Relaxed point defects in GaAlO3 (Pna21)

Each is one defect in a periodic cell, named by the atoms that it adds and removes. Nearby atoms may have rearranged, and its site needn't be the most stable one. Unless it was free, the lattice is the bulk crystal's, which may come from another functional.

One interstitial F atom (Al16FGa16O48, charge -1), loosely relaxed in r2SCAN:
81
Lattice="0 -9.7761 0 10.0284 0 0 5.0142 -4.8881 7.1837" pbc="T T T"
Ga 10.129 -7.297 0.77
Ga 2.711 -9.819 0.884
Ga 7.71 -9.787 0.87
Ga 5.182 -7.312 0.931
Ga 2.701 -4.87 0.851
Ga 5.199 -2.432 0.882
Ga 10.247 -2.355 0.912
Ga 7.73 -4.968 1.027
O 4.64 -9.158 1.11
O 9.627 -9.124 1.126
O 2.178 -8.011 1.104
O 7.1 -7.961 1.1
O 4.595 -4.255 1.141
O 9.729 -4.164 1.067
O 2.14 -3.035 1.087
O 7.145 -3.097 1.153
O 8.81 -6.134 2.109
O 1.852 -10.582 2.443
O 4.384 -11.437 2.474
O 9.378 -11.422 2.512
O 6.914 -10.513 2.502
O 4.326 -6.605 2.535
O 2.064 -5.457 2.51
F 10.636 -7.014 2.59
O 6.63 -5.633 2.6
Al 5.153 -9.779 2.84
Al 7.57 -7.251 2.833
Al 10.121 -4.9 2.777
Al 2.623 -2.436 2.834
Al 10.206 -9.796 2.906
Al 2.539 -7.345 2.852
Al 5.041 -4.866 2.883
Al 7.638 -2.429 2.859
O 3.74 -8.816 3.511
O 8.78 -8.686 3.487
O 6.228 -8.315 3.489
O 8.693 -3.883 3.488
O 6.189 -3.378 3.531
O 11.192 -3.415 3.495
O 3.712 -3.826 3.561
O 11.353 -8.554 3.767
Ga 7.379 -9.721 4.444
Ga 4.823 -7.357 4.432
Ga 7.303 -4.843 4.439
Ga 12.358 -4.849 4.433
Ga 9.828 -12.278 4.483
Ga 4.843 -12.219 4.522
Ga 12.471 -9.771 4.568
Ga 9.894 -7.447 4.579
O 7.905 -11.568 4.724
O 12.901 -11.584 4.669
O 5.44 -10.399 4.703
O 7.928 -6.674 4.689
O 12.901 -6.697 4.725
O 10.398 -5.572 4.657
O 5.353 -5.512 4.745
O 10.366 -10.486 4.767
O 5.696 -8.079 6.035
O 13.174 -13.9 6.093
O 5.69 -13.007 6.109
O 10.686 -13.012 6.081
O 8.197 -8.994 6.069
O 13.226 -8.988 6.137
O 8.189 -4.118 6.053
O 10.688 -8.122 6.188
Al 12.404 -12.218 6.423
Al 4.928 -9.736 6.443
Al 7.397 -7.306 6.409
Al 4.893 -4.896 6.439
Al 9.914 -4.899 6.417
Al 7.428 -12.229 6.462
Al 9.943 -9.821 6.463
Al 12.449 -7.341 6.472
O 13.925 -11.274 6.862
O 8.875 -11.244 7.105
O 6.362 -10.754 7.11
O 11.402 -10.752 7.134
O 8.861 -6.353 7.065
O 13.871 -6.343 7.111
O 11.363 -5.876 7.089
O 6.349 -5.849 7.075

One interstitial F atom (Al16FGa16O48, charge +1), loosely relaxed in r2SCAN:
81
Lattice="0 -9.7761 0 10.0284 0 0 5.0142 -4.8881 7.1837" pbc="T T T"
Ga 5.284 -7.32 0.748
Ga 7.736 -4.848 0.662
Ga 2.635 -9.798 0.86
Ga 7.683 -9.84 0.864
Ga 10.17 -7.341 0.855
Ga 2.614 -4.893 0.866
Ga 5.145 -2.412 0.864
Ga 10.17 -2.425 0.859
O 9.594 -9.174 1.102
O 4.594 -9.093 1.117
O 2.037 -7.975 1.124
O 7.161 -8.005 1.071
O 9.604 -4.268 1.089
O 4.502 -4.226 1.118
O 2.048 -3.059 1.107
O 7.067 -3.092 1.089
O 5.916 -6.085 2.23
O 7.29 -5.705 2.341
O 4.346 -11.455 2.497
O 6.846 -10.563 2.49
O 1.826 -10.534 2.477
O 9.441 -6.646 2.509
F 3.944 -6.506 2.493
O 1.771 -5.63 2.493
O 9.336 -1.703 2.467
Al 5.1 -9.758 2.819
Al 10.101 -9.814 2.833
Al 7.683 -7.457 2.817
Al 10.09 -4.9 2.823
Al 7.605 -2.478 2.814
Al 2.558 -2.425 2.833
Al 2.427 -7.361 2.873
Al 4.932 -4.758 2.875
O 3.657 -8.752 3.49
O 8.668 -8.845 3.505
O 11.144 -8.369 3.543
O 6.158 -8.319 3.49
O 3.58 -3.861 3.519
O 8.656 -3.929 3.505
O 6.16 -3.499 3.466
O 11.15 -3.418 3.493
Ga 9.802 -12.262 4.458
Ga 4.812 -12.221 4.458
Ga 7.308 -9.788 4.462
Ga 12.317 -9.757 4.458
Ga 4.781 -7.423 4.542
Ga 9.804 -7.361 4.483
Ga 7.305 -4.856 4.526
Ga 12.261 -4.856 4.473
O 5.318 -5.558 4.649
O 7.882 -11.616 4.709
O 12.913 -11.568 4.678
O 5.394 -10.407 4.691
O 10.375 -10.439 4.682
O 7.872 -6.702 4.687
O 12.85 -6.696 4.698
O 10.37 -5.524 4.719
O 5.641 -13.012 6.046
O 13.185 -8.978 6.046
O 8.145 -13.892 6.106
O 10.666 -12.997 6.078
O 8.127 -9.024 6.081
O 5.648 -8.12 6.097
O 10.626 -8.102 6.095
O 13.156 -4.138 6.055
Al 7.391 -12.218 6.447
Al 12.441 -12.229 6.382
Al 4.924 -9.804 6.411
Al 9.87 -9.787 6.411
Al 7.372 -7.331 6.424
Al 12.358 -7.306 6.411
Al 4.847 -4.904 6.403
Al 9.876 -4.892 6.439
O 13.882 -11.255 7.028
O 11.389 -10.723 6.964
O 6.302 -5.862 7.043
O 8.858 -11.258 7.123
O 6.337 -10.775 7.07
O 13.824 -6.374 7.062
O 8.801 -6.337 7.094
O 11.311 -5.865 7.089

One interstitial F atom (Al16FGa16O48, charge +3), loosely relaxed in r2SCAN:
81
Lattice="0 -9.7761 0 10.0284 0 0 5.0142 -4.8881 7.1837" pbc="T T T"
Ga 10.195 -7.32 0.835
Ga 2.692 -9.827 0.918
Ga 5.151 -7.374 0.875
Ga 2.659 -4.978 0.868
Ga 7.662 -4.937 0.86
Ga 10.247 -2.467 0.868
O 7.047 -3.065 1.017
O 4.614 -9.236 1.063
O 9.728 -9.176 1.094
O 2.096 -8.011 1.107
O 4.585 -4.317 1.101
O 9.575 -4.27 1.079
O 2.118 -3.137 1.104
Ga 5.136 -2.516 1.088
O 7.138 -7.883 1.169
Ga 7.999 -9.648 1.61
O 9.279 -11.401 2.417
O 6.692 -10.68 2.39
O 4.264 -11.492 2.543
O 1.844 -10.588 2.518
O 4.36 -6.622 2.487
O 9.335 -6.596 2.462
O 1.814 -5.714 2.465
O 6.85 -5.616 2.505
Al 5.077 -9.821 2.842
Al 2.619 -7.403 2.818
Al 5.092 -4.943 2.848
Al 10.065 -4.875 2.774
Al 7.578 -2.486 2.83
Al 10.224 -9.832 2.889
Al 7.547 -7.268 2.851
Al 2.573 -2.503 2.855
O 8.599 -8.935 3.365
O 6.123 -3.432 3.449
O 11.132 -3.434 3.438
O 3.657 -8.851 3.464
O 6.186 -8.379 3.48
O 11.164 -8.337 3.526
O 3.645 -3.975 3.527
O 8.648 -3.896 3.465
Ga 9.792 -7.299 4.269
Ga 12.267 -4.988 4.264
Ga 7.301 -4.88 4.43
Ga 4.805 -12.274 4.47
Ga 9.794 -12.274 4.468
Ga 12.387 -9.832 4.457
Ga 4.846 -7.403 4.46
Ga 7.253 -9.753 4.587
O 10.359 -5.521 4.611
O 12.897 -11.672 4.734
O 7.868 -11.595 4.684
O 5.374 -10.448 4.696
O 10.414 -10.441 4.701
O 7.938 -6.752 4.676
O 12.937 -6.756 4.663
O 5.435 -5.571 4.703
O 5.723 -8.185 6.043
F 10.705 -8.18 6.019
O 8.119 -4.176 6.049
O 13.03 -4.243 6.02
O 5.582 -13.056 6.074
O 10.613 -12.999 6.068
O 13.171 -9.071 6.054
O 8.241 -9.03 6.052
Al 9.803 -4.907 6.341
Al 7.369 -12.271 6.415
Al 9.854 -9.896 6.43
Al 4.88 -9.819 6.418
Al 7.464 -7.381 6.437
Al 12.616 -7.397 6.411
Al 12.338 -12.171 6.45
Al 4.999 -5.013 6.458
O 11.421 -5.957 6.705
O 13.996 -6.443 6.993
O 8.805 -11.299 7.087
O 13.831 -11.267 7.078
O 6.32 -10.798 7.061
O 11.312 -10.76 7.091
O 9.005 -6.476 7.051
O 6.449 -5.936 7.096
O 12.139 -4.84 7.077

One interstitial F atom (Al16FGa16O48, atomic moments summing to 0.9 μB), loosely relaxed in r2SCAN:
81
Lattice="0 -9.7761 0 10.0284 0 0 5.0142 -4.8881 7.1837" pbc="T T T"
Ga 10.289 -7.422 0.604
Ga 2.719 -9.816 0.879
Ga 7.712 -9.799 0.871
Ga 5.208 -7.307 0.927
Ga 2.704 -4.894 0.883
Ga 7.746 -4.942 0.913
Ga 5.211 -2.429 0.887
Ga 10.245 -2.383 0.903
O 4.642 -9.152 1.119
O 9.639 -9.161 1.093
O 2.168 -7.993 1.1
O 7.12 -7.969 1.127
O 4.602 -4.253 1.14
O 9.73 -4.207 1.091
O 2.139 -3.056 1.111
O 7.155 -3.103 1.146
F 10.283 -6.924 2.368
O 8.605 -5.947 2.373
O 4.391 -11.451 2.493
O 9.406 -11.418 2.508
O 1.878 -10.549 2.483
O 6.91 -10.525 2.502
O 4.331 -6.593 2.523
O 1.996 -5.548 2.532
O 6.611 -5.699 2.565
Al 5.142 -9.782 2.847
Al 2.599 -7.338 2.849
Al 10.13 -4.843 2.835
Al 2.631 -2.433 2.846
Al 10.187 -9.754 2.851
Al 7.514 -7.32 2.877
Al 5.05 -4.865 2.881
Al 7.657 -2.425 2.859
O 3.716 -8.811 3.513
O 8.746 -8.687 3.474
O 6.189 -8.343 3.521
O 3.703 -3.852 3.547
O 8.715 -3.826 3.544
O 6.208 -3.409 3.513
O 11.219 -3.411 3.51
O 11.296 -8.403 3.646
Ga 4.85 -12.224 4.462
Ga 9.871 -12.23 4.478
Ga 12.4 -9.75 4.511
Ga 7.369 -9.725 4.466
Ga 4.814 -7.367 4.469
Ga 12.364 -4.863 4.451
Ga 7.323 -4.84 4.472
Ga 9.859 -7.435 4.59
O 12.937 -11.573 4.711
O 7.937 -11.545 4.718
O 5.433 -10.414 4.711
O 10.421 -10.419 4.741
O 7.903 -6.684 4.722
O 12.927 -6.7 4.738
O 10.395 -5.574 4.655
O 5.369 -5.527 4.737
O 8.2 -13.899 6.082
O 13.189 -13.906 6.1
O 5.709 -13.028 6.053
O 10.7 -13.003 6.084
O 8.212 -8.989 6.069
O 13.22 -9.018 6.123
O 5.694 -8.093 6.065
O 10.703 -8.121 6.167
Al 7.499 -12.211 6.418
Al 12.429 -12.222 6.436
Al 4.942 -9.758 6.442
Al 7.408 -7.32 6.436
Al 4.891 -4.945 6.422
Al 9.926 -4.895 6.425
Al 9.946 -9.802 6.47
Al 12.449 -7.348 6.462
O 13.933 -11.276 7.035
O 8.901 -11.241 7.102
O 6.405 -10.76 7.06
O 11.404 -10.76 7.118
O 8.871 -6.357 7.083
O 13.874 -6.373 7.106
O 6.356 -5.865 7.092
O 11.369 -5.878 7.088

One interstitial F atom (Al16FGa16O48, charge +2, atomic moments summing to 0.9 μB), loosely relaxed in r2SCAN:
81
Lattice="0 -9.7761 0 10.0284 0 0 5.0142 -4.8881 7.1837" pbc="T T T"
Ga 2.66 -9.83 0.879
Ga 5.175 -7.346 0.864
Ga 10.214 -7.301 0.855
Ga 2.659 -4.955 0.881
Ga 7.69 -4.996 0.88
Ga 10.245 -2.435 0.881
Ga 5.137 -2.495 1.028
O 4.576 -9.176 1.096
O 9.71 -9.144 1.109
O 2.089 -7.996 1.115
O 7.148 -7.967 1.11
O 4.601 -4.3 1.076
O 9.615 -4.264 1.092
O 7.121 -3.162 1.081
O 2.113 -3.114 1.099
Ga 7.93 -9.762 1.268
O 6.771 -10.664 2.426
O 4.313 -11.475 2.524
O 9.34 -11.442 2.465
O 1.845 -10.569 2.502
O 4.372 -6.608 2.491
O 9.365 -6.576 2.483
O 1.849 -5.697 2.503
O 6.862 -5.68 2.507
Al 5.096 -9.807 2.838
Al 2.627 -7.382 2.825
Al 7.593 -7.346 2.823
Al 5.117 -4.929 2.83
Al 10.128 -4.871 2.805
Al 2.599 -2.483 2.842
Al 7.61 -2.511 2.829
Al 10.188 -9.797 2.868
O 8.632 -8.891 3.374
O 3.67 -8.832 3.481
O 6.194 -8.371 3.475
O 11.186 -8.315 3.533
O 3.673 -3.95 3.452
O 8.681 -3.928 3.483
O 6.156 -3.447 3.463
O 11.18 -3.434 3.458
Ga 9.809 -7.288 4.308
Ga 9.822 -12.25 4.421
Ga 12.369 -9.813 4.44
Ga 4.861 -7.385 4.424
Ga 7.314 -4.898 4.433
Ga 12.35 -4.924 4.383
Ga 4.815 -12.272 4.464
Ga 7.31 -9.777 4.497
O 7.899 -11.606 4.686
O 12.921 -11.63 4.701
O 5.405 -10.437 4.696
O 10.415 -10.431 4.687
O 7.942 -6.749 4.687
O 12.976 -6.744 4.722
O 5.426 -5.552 4.698
O 10.413 -5.513 4.687
O 10.591 -12.93 6.042
F 10.611 -8.305 5.988
O 13.202 -4.111 5.96
O 5.631 -13.008 6.07
O 13.175 -9.095 6.056
O 8.175 -9.041 6.055
O 5.638 -8.121 6.069
O 8.108 -4.159 6.059
Al 7.372 -12.25 6.411
Al 12.383 -12.236 6.419
Al 9.84 -9.921 6.419
Al 4.893 -9.813 6.415
Al 7.419 -7.367 6.429
Al 12.689 -7.442 6.449
Al 4.918 -4.919 6.418
Al 9.807 -4.822 6.359
O 11.265 -6.396 6.798
O 8.795 -11.287 7.105
O 13.843 -11.268 7.09
O 6.322 -10.78 7.085
O 11.322 -10.791 7.094
O 8.88 -6.392 7.096
O 13.869 -6.309 7.146
O 6.353 -5.912 7.083
O 11.585 -5.087 7.076
